Relaxed point defects in ScSbIrLi (F-43m)

Each is one defect in a periodic cell, named by the atoms that it adds and removes. Nearby atoms may have rearranged, and its site needn't be the most stable one. Unless it was free, the lattice is the bulk crystal's, which may come from another functional.

Sc in place of one Ir atom (Ir12Li13Sb13Sc14, charge -2, atomic moments summing to 1.5 μB), loosely relaxed in r2SCAN:
52
Lattice="9.6229 0 -3.2076 3.2076 -9.6229 0 0 3.2076 -9.6229" pbc="T T T"
Ir 8.081 -4.802 -11.271
Li 11.197 -4.814 -11.209
Li 8.057 -1.595 -11.249
Ir 7.977 1.57 -11.246
Sb 6.432 -6.434 -9.652
Sc 6.44 -3.181 -9.664
Sc 3.21 0 -9.65
Sc 9.613 -6.434 -9.622
Sb 3.198 -3.205 -9.631
Sb 9.627 -3.199 -9.619
Sb 6.425 -0.016 -9.638
Sc 9.621 0.004 -9.614
Sc 4.802 -4.842 -8.036
Li 8.041 -4.81 -8.035
Ir 11.18 -4.803 -7.983
Li 4.81 -1.574 -8.037
Ir 8.057 -1.558 -8.027
Ir 1.576 -1.539 -8.022
Li 1.623 1.569 -8.03
Ir 4.857 1.558 -8.034
Li 8.023 1.588 -8.015
Sc 6.453 -6.457 -6.382
Sb 3.186 -6.435 -6.39
Sb 9.603 -6.421 -6.418
Sc 3.188 -3.174 -6.412
Sb 6.411 -3.22 -6.414
Sc 9.621 -3.208 -6.413
Sb 3.211 0.003 -6.405
Sc 6.415 -0.013 -6.418
Sb 9.613 -0.006 -6.4
Ir 11.187 -8.012 -4.863
Ir 4.806 -8.059 -4.768
Li 8.055 -8.045 -4.793
Li 4.815 -4.82 -4.783
Ir 8.066 -4.804 -4.776
Li 11.244 -4.823 -4.815
Li 1.596 -1.58 -4.789
Ir 4.804 -1.557 -4.778
Li 8.002 -1.641 -4.84
Sc 12.814 -9.609 -3.237
Sc 3.187 -6.415 -3.209
Sb 6.429 -6.421 -3.213
Sc 9.641 -6.404 -3.216
Sb 3.202 -3.211 -3.231
Sc 6.415 -3.206 -3.22
Sb 9.627 -3.192 -3.214
Sc 3.217 -0.003 -3.201
Sb 6.433 -0.008 -3.209
Li 4.833 -8.003 -1.653
Ir 4.805 -4.766 -1.665
Ir 1.604 -1.63 -1.653
Li 4.824 -1.616 -1.622

Sc in place of one Ir atom (Ir12Li13Sb13Sc14, charge -4), relaxed in r2SCAN:
52
Lattice="9.6229 0 -3.2076 3.2076 -9.6229 0 0 3.2076 -9.6229" pbc="T T T"
Ir 8.092 -4.798 -11.278
Li 8.067 -1.581 -11.258
Li 11.179 -4.811 -11.205
Ir 7.937 1.551 -11.226
Sc 6.434 -3.164 -9.672
Sc 3.194 -0.001 -9.656
Sb 6.383 -6.394 -9.617
Sc 9.599 -6.442 -9.616
Sb 3.209 -3.23 -9.606
Sb 9.614 -3.191 -9.619
Sb 6.411 -0.037 -9.637
Sc 9.615 0.017 -9.607
Li 8.028 -4.802 -8.05
Sc 4.747 -4.85 -8.036
Ir 11.145 -4.799 -7.971
Li 4.799 -1.574 -8.04
Ir 1.551 -1.524 -8.016
Ir 8.062 -1.541 -8.01
Ir 4.837 1.536 -8.041
Li 1.635 1.576 -8.035
Li 8.019 1.591 -8.028
Sb 6.358 -3.269 -6.473
Sc 6.455 -6.46 -6.391
Sb 3.187 -6.428 -6.424
Sb 9.573 -6.426 -6.419
Sc 3.175 -3.16 -6.398
Sc 9.603 -3.206 -6.402
Sb 3.201 0.002 -6.396
Sc 6.397 -0.014 -6.419
Sb 9.592 -0.002 -6.383
Ir 11.159 -7.998 -4.865
Li 7.935 -1.688 -4.884
Ir 4.793 -8.056 -4.751
Li 8.059 -8.049 -4.775
Li 4.823 -4.836 -4.793
Ir 8.05 -4.791 -4.768
Li 11.244 -4.838 -4.811
Li 1.572 -1.57 -4.768
Ir 4.795 -1.54 -4.764
Sc 9.576 -0.012 -3.261
Sc 3.161 -6.413 -3.217
Sb 6.42 -6.423 -3.211
Sc 9.642 -6.389 -3.218
Sb 3.187 -3.21 -3.246
Sc 6.391 -3.203 -3.223
Sb 9.617 -3.171 -3.213
Sc 3.208 0.01 -3.188
Sb 6.428 -0.014 -3.205
Ir 4.779 -4.759 -1.692
Ir 1.607 -1.631 -1.664
Li 4.819 -7.989 -1.643
Li 4.796 -1.601 -1.598

Sc in place of one Ir atom (Ir12Li13Sb13Sc14, charge +1, atomic moments summing to 0.7 μB), loosely relaxed in r2SCAN:
52
Lattice="9.6229 0 -3.2076 3.2076 -9.6229 0 0 3.2076 -9.6229" pbc="T T T"
Ir 8.06 -4.787 -11.28
Li 8.084 -1.541 -11.288
Ir 7.978 1.577 -11.251
Li 11.186 -4.815 -11.23
Sc 6.51 -3.086 -9.771
Sb 6.418 -6.449 -9.65
Sc 9.603 -6.437 -9.63
Sb 3.153 -3.203 -9.631
Sb 9.608 -3.208 -9.631
Sc 3.192 -0.006 -9.647
Sb 6.403 -0.002 -9.628
Sc 9.601 -0.001 -9.614
Sc 4.843 -4.788 -8.048
Li 8.059 -4.808 -8.023
Ir 11.175 -4.795 -8.004
Li 4.806 -1.564 -8.038
Ir 8.042 -1.567 -8.042
Ir 1.56 -1.536 -8.008
Li 1.607 1.561 -8.022
Ir 4.835 1.558 -8.003
Li 7.996 1.593 -8.025
Sb 3.176 -6.43 -6.401
Sb 9.608 -6.42 -6.421
Sb 6.413 -3.197 -6.385
Sc 9.614 -3.213 -6.42
Sb 3.184 -0.002 -6.41
Sc 6.4 0.001 -6.417
Sb 9.595 0.009 -6.412
Sc 6.506 -6.533 -6.302
Sc 3.087 -3.098 -6.317
Ir 11.173 -8.036 -4.862
Li 7.979 -1.656 -4.864
Li 8.081 -8.08 -4.75
Ir 4.81 -8.045 -4.771
Li 4.785 -4.822 -4.774
Ir 8.047 -4.825 -4.781
Li 11.212 -4.811 -4.817
Ir 4.769 -1.56 -4.779
Li 1.535 -1.545 -4.754
Sc 9.501 -0.093 -3.306
Sc 3.168 -6.42 -3.212
Sb 6.406 -6.413 -3.211
Sc 9.605 -6.402 -3.22
Sb 3.181 -3.213 -3.21
Sc 6.399 -3.207 -3.199
Sb 9.617 -3.198 -3.221
Sc 3.198 -0.011 -3.213
Sb 6.409 -0.02 -3.205
Li 4.809 -8.024 -1.651
Ir 4.8 -4.769 -1.654
Ir 1.562 -1.637 -1.656
Li 4.815 -1.626 -1.633

Sc in place of one Ir atom (Ir12Li13Sb13Sc14, charge -1, atomic moments summing to 2.1 μB), loosely relaxed in r2SCAN:
52
Lattice="9.6229 0 -3.2076 3.2076 -9.6229 0 0 3.2076 -9.6229" pbc="T T T"
Ir 8.078 -4.795 -11.272
Li 8.065 -1.578 -11.258
Li 11.204 -4.817 -11.218
Ir 7.981 1.569 -11.246
Sc 6.476 -3.159 -9.706
Sb 6.425 -6.433 -9.649
Sc 9.613 -6.437 -9.626
Sb 3.191 -3.213 -9.634
Sb 9.629 -3.203 -9.624
Sc 3.21 -0.002 -9.649
Sb 6.421 -0.013 -9.634
Sc 9.622 0.001 -9.618
Sc 4.824 -4.81 -8.002
Li 8.045 -4.809 -8.033
Ir 11.182 -4.802 -7.988
Li 4.812 -1.571 -8.037
Ir 8.058 -1.563 -8.037
Ir 1.575 -1.537 -8.02
Li 1.622 1.567 -8.032
Ir 4.853 1.556 -8.025
Li 8.017 1.582 -8.016
Sc 6.484 -6.487 -6.359
Sb 3.181 -6.437 -6.392
Sb 9.61 -6.422 -6.421
Sb 6.426 -3.201 -6.402
Sc 9.625 -3.21 -6.417
Sc 3.136 -3.14 -6.363
Sb 3.207 0 -6.409
Sc 6.417 -0.007 -6.418
Sb 9.614 0 -6.406
Ir 11.188 -8.017 -4.868
Ir 4.815 -8.056 -4.77
Li 8.066 -8.056 -4.779
Li 4.815 -4.817 -4.778
Ir 8.059 -4.812 -4.78
Li 11.24 -4.816 -4.818
Li 1.583 -1.568 -4.775
Ir 4.801 -1.558 -4.776
Li 8.001 -1.646 -4.844
Sc 9.571 -0.038 -3.291
Sc 3.188 -6.417 -3.215
Sb 6.423 -6.42 -3.212
Sc 9.633 -6.4 -3.219
Sb 3.202 -3.212 -3.223
Sc 6.415 -3.205 -3.209
Sb 9.627 -3.193 -3.218
Sc 3.217 -0.007 -3.204
Sb 6.434 -0.009 -3.207
Ir 4.814 -4.772 -1.658
Ir 1.598 -1.637 -1.658
Li 4.826 -8.009 -1.647
Li 4.824 -1.617 -1.624

Sc in place of one Ir atom (Ir12Li13Sb13Sc14, charge -3, atomic moments summing to 0.8 μB), loosely relaxed in r2SCAN:
52
Lattice="9.6229 0 -3.2076 3.2076 -9.6229 0 0 3.2076 -9.6229" pbc="T T T"
Ir 8.088 -4.806 -11.274
Li 11.201 -4.815 -11.213
Li 8.057 -1.599 -11.249
Ir 7.962 1.56 -11.238
Sc 6.433 -3.181 -9.657
Sc 3.206 -0.004 -9.65
Sb 6.422 -6.437 -9.649
Sc 9.618 -6.437 -9.625
Sb 3.202 -3.232 -9.617
Sb 9.628 -3.195 -9.62
Sb 6.422 -0.025 -9.635
Sc 9.619 0.009 -9.616
Sc 4.874 -4.811 -8.024
Li 8.047 -4.814 -8.04
Ir 11.176 -4.805 -7.979
Li 4.803 -1.577 -8.027
Ir 1.57 -1.533 -8.024
Ir 8.067 -1.55 -8.013
Li 1.626 1.58 -8.033
Ir 4.857 1.554 -8.038
Li 8.033 1.6 -8.027
Sb 3.204 -6.414 -6.432
Sc 6.441 -6.449 -6.387
Sb 9.596 -6.423 -6.417
Sc 3.186 -3.192 -6.417
Sb 6.408 -3.215 -6.417
Sc 9.617 -3.21 -6.409
Sb 3.208 0.002 -6.407
Sc 6.415 -0.009 -6.419
Sb 9.614 -0.004 -6.394
Ir 11.18 -8.01 -4.866
Li 7.992 -1.647 -4.851
Ir 4.797 -8.058 -4.766
Li 8.049 -8.044 -4.795
Li 4.816 -4.818 -4.789
Ir 8.068 -4.795 -4.767
Li 11.251 -4.833 -4.813
Li 1.596 -1.585 -4.791
Ir 4.804 -1.546 -4.772
Sc 3.184 -6.415 -3.213
Sb 6.429 -6.424 -3.211
Sc 9.646 -6.404 -3.217
Sb 3.201 -3.213 -3.237
Sc 6.409 -3.207 -3.22
Sb 9.628 -3.189 -3.21
Sc 3.214 0 -3.195
Sb 6.433 -0.009 -3.207
Sc 9.605 0.002 -3.22
Ir 4.795 -4.763 -1.67
Ir 1.606 -1.639 -1.661
Li 4.824 -8.007 -1.647
Li 4.82 -1.617 -1.617

Sc in place of one Ir atom (Ir12Li13Sb13Sc14, charge -5, atomic moments summing to 0.7 μB), loosely relaxed in r2SCAN:
52
Lattice="9.6229 0 -3.2076 3.2076 -9.6229 0 0 3.2076 -9.6229" pbc="T T T"
Ir 8.106 -4.795 -11.288
Li 8.07 -1.577 -11.266
Li 11.193 -4.801 -11.203
Ir 7.934 1.545 -11.209
Sc 6.428 -3.162 -9.683
Sc 3.196 -0.005 -9.655
Sb 6.378 -6.389 -9.621
Sc 9.601 -6.439 -9.615
Sb 3.211 -3.233 -9.614
Sb 9.613 -3.189 -9.616
Sb 6.407 -0.046 -9.635
Sc 9.615 0.024 -9.606
Sc 4.751 -4.842 -8.064
Li 8.02 -4.805 -8.048
Ir 11.135 -4.8 -7.958
Li 4.795 -1.577 -8.031
Ir 1.545 -1.514 -8.019
Ir 8.067 -1.537 -8.005
Ir 4.838 1.533 -8.037
Li 1.647 1.579 -8.03
Li 8.033 1.606 -8.042
Sb 6.342 -3.281 -6.492
Sc 6.449 -6.47 -6.368
Sb 3.22 -6.401 -6.442
Sb 9.561 -6.424 -6.419
Sc 3.162 -3.162 -6.381
Sc 9.6 -3.21 -6.402
Sb 3.2 -0.006 -6.398
Sc 6.4 -0.012 -6.419
Sb 9.593 -0.01 -6.382
Ir 11.156 -7.994 -4.872
Li 7.927 -1.695 -4.894
Li 8.057 -8.06 -4.767
Li 4.831 -4.834 -4.794
Ir 8.051 -4.784 -4.757
Li 11.252 -4.841 -4.817
Li 1.574 -1.568 -4.769
Ir 4.804 -1.526 -4.754
Ir 4.789 -8.066 -4.736
Sb 3.192 -3.208 -3.252
Sc 9.565 -0.042 -3.25
Sc 3.162 -6.409 -3.23
Sb 6.418 -6.427 -3.209
Sc 9.643 -6.386 -3.22
Sc 6.392 -3.199 -3.224
Sb 9.614 -3.174 -3.212
Sc 3.211 0.007 -3.177
Sb 6.437 -0.012 -3.197
Li 4.799 -7.994 -1.651
Ir 4.775 -4.748 -1.706
Ir 1.61 -1.64 -1.664
Li 4.795 -1.6 -1.591

Ir in place of one Li atom (Ir14Li12Sb13Sc13, charge -4), loosely relaxed in r2SCAN:
52
Lattice="9.6229 0 -3.2076 3.2076 -9.6229 0 0 3.2076 -9.6229" pbc="T T T"
Ir 7.967 -4.755 -11.152
Li 11.287 -4.816 -11.217
Li 8.069 -1.627 -11.169
Ir 7.999 1.578 -11.061
Sc 9.64 0.008 -9.652
Sb 6.418 -6.406 -9.6
Sc 9.615 -6.406 -9.621
Sb 3.205 -3.218 -9.608
Sc 6.38 -3.214 -9.606
Sb 9.648 -3.211 -9.612
Sc 3.207 0.002 -9.622
Sb 6.373 0.001 -9.621
Ir 8.041 -1.571 -8.212
Li 1.575 1.616 -8.062
Ir 4.768 -4.831 -8.014
Li 8.046 -4.788 -8.01
Ir 11.224 -4.792 -8.033
Ir 1.623 -1.604 -8.025
Li 4.803 -1.616 -7.987
Ir 4.823 1.606 -8.017
Li 8.025 1.558 -8.039
Sb 9.628 -6.392 -6.466
Sb 3.193 -6.427 -6.424
Sc 6.386 -6.434 -6.443
Sc 3.193 -3.219 -6.425
Sb 6.452 -3.191 -6.419
Sb 3.21 0.001 -6.423
Sb 9.581 -0.031 -6.381
Sc 9.464 -3.039 -6.276
Sc 6.525 -0.118 -6.333
Li 8.052 -7.958 -4.925
Ir 11.278 -7.802 -4.891
Li 4.823 -4.81 -4.884
Ir 4.666 -1.661 -4.868
Ir 4.818 -8.014 -4.825
Ir 7.973 -4.994 -4.847
Li 11.214 -4.831 -4.836
Li 1.611 -1.601 -4.759
Ir 7.688 -1.728 -4.462
Sb 9.617 -3.186 -3.257
Sc 9.516 -0.098 -3.331
Sc 3.216 -6.395 -3.248
Sb 6.398 -6.438 -3.193
Sc 9.62 -6.404 -3.207
Sc 6.346 -3.302 -3.152
Sb 3.2 -3.234 -3.219
Sc 3.251 0.031 -3.243
Sb 6.395 0.146 -3.206
Ir 1.813 -1.548 -1.663
Li 4.799 -8.049 -1.623
Ir 4.757 -4.854 -1.573
Li 4.794 -1.558 -1.627

Ir in place of one Li atom (Ir14Li12Sb13Sc13, charge -3, atomic moments summing to 0.8 μB), loosely relaxed in r2SCAN:
52
Lattice="9.6229 0 -3.2076 3.2076 -9.6229 0 0 3.2076 -9.6229" pbc="T T T"
Ir 7.976 -4.803 -11.221
Li 11.178 -4.817 -11.222
Li 8.002 -1.638 -11.245
Ir 8.024 1.643 -11.105
Sc 6.393 -3.22 -9.653
Sb 6.385 -0.009 -9.678
Sc 9.611 -0.014 -9.667
Sb 6.434 -6.425 -9.607
Sc 9.596 -6.422 -9.633
Sb 3.226 -3.195 -9.621
Sb 9.61 -3.236 -9.638
Sc 3.204 -0.031 -9.629
Sc 3.341 -6.28 -9.496
Ir 7.985 -1.623 -8.207
Li 7.991 1.568 -8.07
Li 8.006 -4.773 -7.997
Ir 11.189 -4.813 -8.023
Ir 1.617 -1.633 -8.026
Li 4.862 -1.623 -7.986
Li 1.607 1.534 -8.03
Ir 4.831 1.565 -8.034
Ir 4.892 -4.723 -7.938
Sb 9.618 -6.455 -6.452
Sb 9.585 -0.041 -6.487
Sb 3.209 -6.399 -6.395
Sc 6.413 -6.441 -6.44
Sc 3.184 -3.224 -6.426
Sb 6.478 -3.148 -6.356
Sb 3.197 -0.015 -6.437
Sc 9.518 -3.129 -6.328
Sc 6.5 -0.1 -6.334
Ir 4.825 -8 -4.854
Li 8.015 -8.028 -4.853
Ir 7.996 -4.976 -4.856
Ir 11.253 -7.872 -4.816
Li 11.206 -4.861 -4.838
Li 4.866 -4.781 -4.836
Li 1.601 -1.642 -4.835
Ir 4.642 -1.637 -4.838
Ir 8.358 -1.254 -4.483
Sc 6.492 -3.126 -3.308
Sb 6.353 -0.034 -3.253
Sc 9.612 -6.45 -3.217
Sc 3.196 -6.426 -3.241
Sb 6.398 -6.435 -3.225
Sb 9.575 -3.267 -3.245
Sb 3.164 -3.246 -3.214
Sc 3.171 -0.011 -3.228
Li 4.816 -8.025 -1.693
Ir 4.804 -4.812 -1.659
Ir 1.732 -1.605 -1.581
Li 4.773 -1.635 -1.648

Ir in place of one Sc atom (Ir14Li13Sb13Sc12, charge -4), loosely relaxed in r2SCAN:
52
Lattice="9.6229 0 -3.2076 3.2076 -9.6229 0 0 3.2076 -9.6229" pbc="T T T"
Li 11.757 -5.439 -11.731
Ir 7.958 -4.82 -11.235
Li 8.003 -1.645 -11.144
Ir 7.908 1.507 -11.109
Sb 6.355 -6.421 -9.631
Sc 9.613 -6.417 -9.622
Sc 6.339 -3.275 -9.584
Sb 9.612 -3.284 -9.61
Sb 3.199 -3.147 -9.629
Sb 6.366 -0.065 -9.584
Sc 3.14 0.007 -9.556
Sc 9.628 -0.003 -9.622
Li 0.891 2.217 -8.583
Ir 7.99 -1.658 -8.081
Li 7.957 -4.844 -7.978
Ir 1.564 -1.631 -7.976
Li 7.946 1.517 -7.98
Ir 4.831 1.554 -8.017
Ir 11.179 -4.85 -7.932
Li 4.772 -1.658 -7.93
Ir 4.891 -4.766 -7.755
Sc 6.357 -6.502 -6.444
Sb 9.545 -6.451 -6.42
Sc 3.137 -3.29 -6.413
Sc 9.55 -3.187 -6.377
Sc 6.416 -0.101 -6.369
Sb 3.154 -0.012 -6.418
Sb 9.627 -0.018 -6.365
Sb 3.167 -6.472 -6.295
Sb 6.442 -3.186 -6.332
Ir 10.985 -8.034 -4.894
Li 8.02 -8.087 -4.812
Li 4.806 -4.826 -4.816
Ir 8.035 -4.842 -4.826
Li 11.145 -4.815 -4.831
Li 1.58 -1.662 -4.801
Ir 4.712 -1.64 -4.813
Ir 4.831 -8.047 -4.744
Li 8.638 -0.964 -4.076
Sb 6.501 -6.334 -3.285
Sc 9.647 -6.499 -3.159
Sb 3.194 -3.272 -3.191
Sb 9.582 -3.272 -3.164
Sc 6.428 -3.177 -3.221
Sc 3.173 -0.093 -3.194
Sb 6.329 -0.061 -3.169
Sc 3.144 -6.482 -3.134
Li 5.195 -7.775 -2.01
Ir 4.84 -4.806 -1.646
Ir 1.62 -1.78 -1.639
Li 4.783 -1.669 -1.524
Ir 3.875 -8.762 -0.622

Ir in place of one Sc atom (Ir14Li13Sb13Sc12, charge +1, atomic moments summing to 0.9 μB), loosely relaxed in r2SCAN:
52
Lattice="9.6229 0 -3.2076 3.2076 -9.6229 0 0 3.2076 -9.6229" pbc="T T T"
Ir 9.516 3.095 -12.726
Li 11.344 -4.875 -11.362
Ir 8.04 -4.783 -11.245
Li 8.013 -1.642 -11.225
Ir 8.012 1.607 -11.229
Sc 6.381 -3.237 -9.661
Sc 9.62 0.011 -9.654
Sb 6.506 -6.412 -9.623
Sc 9.662 -6.398 -9.635
Sb 9.64 -3.226 -9.634
Sb 3.219 -3.127 -9.629
Sb 6.429 -0.002 -9.632
Sc 3.194 0.052 -9.621
Ir 4.733 -4.887 -8.137
Li 1.537 1.722 -8.119
Li 8.083 -4.801 -8.002
Ir 11.214 -4.791 -7.978
Ir 1.613 -1.592 -8.025
Li 4.832 -1.554 -8.024
Ir 7.997 -1.627 -8.04
Ir 4.862 1.61 -8.011
Li 8.013 1.608 -8.043
Sb 9.617 -0.008 -6.499
Sb 3.217 -6.39 -6.364
Sc 6.399 -6.41 -6.44
Sb 9.647 -6.447 -6.387
Sc 3.201 -3.226 -6.439
Sb 6.405 -3.22 -6.428
Sc 9.607 -3.181 -6.4
Sb 3.199 0.019 -6.439
Sc 6.431 -0.021 -6.397
Li 1.627 -1.607 -4.874
Ir 4.828 -8.004 -4.837
Li 7.963 -8.016 -4.827
Li 4.828 -4.788 -4.753
Ir 8.011 -4.82 -4.844
Li 11.234 -4.812 -4.841
Ir 4.786 -1.617 -4.841
Ir 11.338 -8.085 -4.735
Li 8.14 -1.502 -4.744
Sc 3.239 -6.44 -3.174
Sb 6.393 -6.435 -3.188
Sc 9.635 -6.437 -3.211
Sb 9.628 -3.253 -3.218
Sb 3.183 -3.179 -3.192
Sc 6.431 -3.191 -3.228
Sc 3.166 0.024 -3.187
Sb 6.365 0.005 -3.233
Ir 4.811 -4.755 -1.626
Li 4.869 -1.618 -1.616
Ir 1.526 -1.483 -1.532
Li 4.586 -8.269 -1.376

Ir in place of one Sb atom (Ir14Li13Sb12Sc13, charge -4), relaxed in r2SCAN:
52
Lattice="9.6229 0 -3.2076 3.2076 -9.6229 0 0 3.2076 -9.6229" pbc="T T T"
Ir 8.017 -4.79 -11.159
Li 11.313 -4.809 -11.181
Li 7.99 -1.627 -11.216
Ir 7.982 1.599 -11.25
Sb 6.416 -0.01 -9.652
Sb 6.419 -6.436 -9.626
Sc 9.607 -6.416 -9.61
Sb 3.175 -3.211 -9.641
Sb 9.682 -3.2 -9.625
Sc 3.206 0.006 -9.625
Sc 9.644 0.024 -9.647
Sc 6.377 -3.195 -9.461
Ir 4.664 -4.964 -8.201
Ir 8.122 -1.546 -8.104
Ir 11.244 -4.831 -8.026
Li 7.979 -4.74 -8.007
Ir 1.671 -1.585 -8.02
Li 4.825 -1.584 -8.043
Li 7.984 1.544 -7.993
Ir 4.816 1.598 -8.029
Li 1.625 1.671 -8.023
Sb 3.183 -6.436 -6.431
Sb 9.613 -6.44 -6.426
Sc 6.377 -6.201 -6.403
Sc 3.471 -3.214 -6.407
Ir 6.327 -3.224 -6.413
Sc 9.483 -3.22 -6.416
Sc 6.37 -0.181 -6.432
Sb 3.186 0.04 -6.396
Sb 9.625 -0.011 -6.436
Li 8.006 -7.996 -4.878
Ir 11.215 -8.048 -4.853
Li 7.939 -1.684 -4.888
Ir 4.803 -7.942 -4.805
Li 4.815 -4.853 -4.767
Li 11.167 -4.799 -4.828
Li 1.65 -1.646 -4.833
Ir 8.143 -4.907 -4.727
Ir 4.657 -1.443 -4.64
Sc 6.372 -3.23 -3.38
Sc 9.554 -0.063 -3.272
Sc 9.652 -6.451 -3.177
Sc 3.191 -6.42 -3.205
Sb 6.421 -6.414 -3.165
Sb 3.165 -3.21 -3.2
Sb 9.612 -3.231 -3.186
Sb 6.401 0.017 -3.206
Sc 3.157 0.072 -3.158
Li 4.83 -1.627 -1.681
Ir 4.794 -4.806 -1.609
Ir 1.571 -1.613 -1.603
Li 4.788 -7.993 -1.526

Ir in place of one Sb atom (Ir14Li13Sb12Sc13, charge -5, atomic moments summing to 0.7 μB), relaxed in r2SCAN:
52
Lattice="9.6229 0 -3.2076 3.2076 -9.6229 0 0 3.2076 -9.6229" pbc="T T T"
Ir 7.983 1.6 -11.25
Ir 8.019 -4.792 -11.153
Li 11.314 -4.812 -11.18
Li 7.99 -1.624 -11.209
Sc 9.656 0.038 -9.658
Sb 6.41 -6.431 -9.624
Sc 9.608 -6.418 -9.612
Sb 3.18 -3.219 -9.639
Sb 9.68 -3.198 -9.621
Sc 3.204 0.003 -9.63
Sb 6.416 -0.012 -9.65
Sc 6.377 -3.199 -9.443
Ir 4.654 -4.969 -8.205
Ir 8.147 -1.517 -8.13
Ir 11.238 -4.839 -8.02
Li 7.985 -4.731 -8.003
Ir 1.673 -1.583 -8.024
Li 4.812 -1.597 -8.037
Li 7.982 1.54 -7.993
Ir 4.813 1.597 -8.041
Li 1.632 1.676 -8.027
Sb 3.186 -6.43 -6.432
Sb 9.609 -6.447 -6.423
Sc 6.387 -6.193 -6.408
Sc 3.462 -3.212 -6.408
Ir 6.313 -3.221 -6.408
Sc 9.482 -3.221 -6.422
Sc 6.371 -0.202 -6.432
Sb 3.193 0.045 -6.394
Sb 9.626 -0.011 -6.437
Ir 11.211 -8.052 -4.854
Li 8.01 -8 -4.867
Li 7.948 -1.688 -4.899
Ir 4.799 -7.94 -4.803
Li 4.811 -4.847 -4.774
Li 11.166 -4.802 -4.831
Li 1.65 -1.637 -4.835
Ir 8.158 -4.926 -4.71
Ir 4.648 -1.436 -4.634
Sc 6.375 -3.22 -3.392
Sc 9.547 -0.069 -3.276
Sc 9.659 -6.458 -3.164
Sc 3.189 -6.421 -3.206
Sb 6.425 -6.411 -3.161
Sb 3.164 -3.207 -3.204
Sb 9.608 -3.231 -3.19
Sb 6.393 0.017 -3.206
Sc 3.149 0.074 -3.147
Li 4.833 -1.626 -1.677
Ir 4.788 -4.805 -1.612
Ir 1.569 -1.621 -1.604
Li 4.79 -7.992 -1.524

Sb in place of one Li atom (Ir13Li12Sb14Sc13, charge -2), loosely relaxed in r2SCAN:
52
Lattice="9.6229 0 -3.2076 3.2076 -9.6229 0 0 3.2076 -9.6229" pbc="T T T"
Li 8.104 -1.489 -11.331
Ir 7.964 -4.769 -11.153
Li 11.178 -4.716 -11.109
Ir 7.914 1.702 -11.083
Sc 3.26 -0.01 -9.659
Sb 6.387 -6.401 -9.59
Sc 9.577 -6.383 -9.568
Sc 3.215 -6.1 -9.635
Sc 6.403 -3.152 -9.62
Sb 9.581 -3.2 -9.562
Sb 3.213 -3.141 -9.575
Sb 6.406 0.01 -9.647
Sc 9.604 0.021 -9.628
Li 1.287 1.486 -8.342
Ir 8.009 -1.556 -8.058
Li 7.932 -4.795 -7.977
Ir 11.213 -4.804 -7.963
Ir 4.829 -4.712 -7.99
Ir 4.83 1.566 -8.029
Li 7.974 1.601 -8.049
Li 4.811 -1.574 -7.946
Ir 1.675 -1.705 -7.764
Sc 6.327 -6.481 -6.503
Sb 3.175 -6.403 -6.455
Sb 9.576 -6.447 -6.469
Sb 9.631 0.05 -6.451
Sb 6.398 -3.183 -6.408
Sc 9.568 -3.2 -6.384
Sb 3.194 0.024 -6.43
Sc 3.227 -3.214 -6.328
Sc 6.506 -0.061 -6.323
Li 11.476 -5.081 -5.165
Li 7.971 -8.004 -4.95
Ir 7.807 -5.03 -5.001
Ir 11.253 -7.884 -4.874
Li 4.861 -4.875 -4.897
Ir 4.782 -7.998 -4.845
Li 1.599 -1.56 -4.813
Ir 4.755 -1.549 -4.806
Sb 8.469 -1.885 -4.047
Sb 10.158 -3.89 -3.484
Sc 9.572 -6.522 -3.251
Sc 3.259 -6.444 -3.291
Sb 6.413 -6.404 -3.205
Sb 3.19 -3.163 -3.218
Sc 6.268 -3.21 -3.241
Sc 3.203 0.074 -3.236
Sb 6.311 0.111 -3.152
Ir 1.754 -1.398 -1.723
Li 4.88 -7.96 -1.646
Ir 4.783 -4.817 -1.622
Li 4.78 -1.516 -1.603

Sb in place of one Li atom (Ir13Li12Sb14Sc13, charge -1, atomic moments summing to 0.8 μB), loosely relaxed in r2SCAN:
52
Lattice="9.6229 0 -3.2076 3.2076 -9.6229 0 0 3.2076 -9.6229" pbc="T T T"
Li 8.096 -1.516 -11.322
Ir 7.949 -4.782 -11.171
Li 11.165 -4.725 -11.103
Ir 7.923 1.706 -11.132
Sb 6.417 0.011 -9.655
Sb 6.378 -6.417 -9.596
Sc 9.579 -6.395 -9.582
Sc 3.233 -6.071 -9.558
Sc 6.405 -3.152 -9.623
Sb 9.579 -3.206 -9.582
Sb 3.222 -3.13 -9.582
Sc 3.268 -0.018 -9.631
Sc 9.601 0.027 -9.648
Li 1.323 1.479 -8.305
Ir 8.016 -1.556 -8.07
Li 7.973 1.608 -8.05
Li 7.93 -4.812 -7.997
Ir 11.212 -4.804 -7.978
Ir 4.845 -4.694 -7.979
Ir 4.83 1.561 -8.034
Li 4.841 -1.574 -7.938
Ir 1.654 -1.672 -7.816
Sc 6.338 -6.472 -6.491
Sb 9.581 -6.458 -6.468
Sb 9.647 0.061 -6.481
Sb 3.185 -6.401 -6.447
Sb 6.404 -3.189 -6.407
Sc 9.549 -3.224 -6.411
Sb 3.195 0.022 -6.428
Sc 3.221 -3.207 -6.343
Sc 6.512 -0.063 -6.321
Li 11.459 -5.055 -5.147
Ir 7.84 -5.006 -4.955
Li 7.956 -8.015 -4.918
Ir 11.276 -7.899 -4.867
Li 4.865 -4.851 -4.874
Ir 4.799 -8.004 -4.84
Li 1.585 -1.581 -4.836
Ir 4.747 -1.557 -4.796
Sb 8.493 -1.765 -4.162
Sb 10.079 -3.83 -3.486
Sc 9.599 -6.521 -3.258
Sc 3.258 -6.435 -3.289
Sb 6.408 -6.412 -3.203
Sb 3.193 -3.169 -3.221
Sc 6.326 -3.206 -3.248
Sc 3.167 0.031 -3.206
Sb 6.29 0.107 -3.147
Li 4.863 -7.949 -1.636
Ir 4.794 -4.792 -1.639
Li 4.8 -1.555 -1.604
Ir 1.646 -1.514 -1.62
